Relaxed crystal structures

TaS2 (P63/mmc), relaxed in LDA:
{"group": "P6_3/mmc", "cell": {"a": 3.27, "c": 11.557}, "sites": [["Ta", "2b", 0, 0, 0.25], ["S", "4f", "1/3", "2/3", 0.1157]]}

TaSe2 (P-3m1), relaxed in optB86b-vdW:
{"group": "P-3m1", "cell": {"a": 3.464, "c": 6.291}, "sites": [["Ta", "1a", 0, 0, 0], ["Se", "2d", "1/3", "2/3", 0.2649]]}

TaMoSe (P4/nmm), relaxed in optB86b-vdW:
{"group": "P4/nmm", "origin": 2, "cell": {"a": 3.315, "c": 9.987}, "sites": [["Mo", "2c", 0.25, 0.25, 0.0732], ["Ta", "2c", 0.25, 0.25, 0.7723], ["Se", "2c", 0.25, 0.25, 0.3566]]}

TaTe2 (C2/m), relaxed in optB86b-vdW:
{"group": "C2/m", "cell": {"a": 19.303, "b": 3.637, "c": 9.426, "beta": 134.28}, "sites": [["Ta", "2a", 0, 0, 0], ["Ta", "4i", 0.6378, 0, 0.9873], ["Te", "4i", 0.6493, 0, 0.2869], ["Te", "4i", 0.2959, 0, 0.2115], ["Te", "4i", 0.9964, 0, 0.301]]}

TaS2 (R-3m), relaxed in optB86b-vdW:
{"group": "R-3m", "cell": {"a": 3.347, "c": 18.282}, "sites": [["Ta", "3a", 0, 0, 0], ["S", "6c", 0, 0, 0.2489]]}

Ta2NbS6 (P-31m), relaxed in optB86b-vdW:
{"group": "P-31m", "cell": {"a": 5.803, "c": 5.913}, "sites": [["Nb", "1a", 0, 0, 0], ["Ta", "2c", "1/3", "2/3", 0], ["S", "6k", 0.3356, 0, 0.2613]]}

TaSeS (P3m1), relaxed in optB86b-vdW:
{"group": "P3m1", "cell": {"a": 3.406, "c": 6.104}, "sites": [["Ta", "1a", 0, 0, 0], ["S", "1b", "1/3", "2/3", 0.2464], ["Se", "1c", "2/3", "1/3", 0.7209]]}
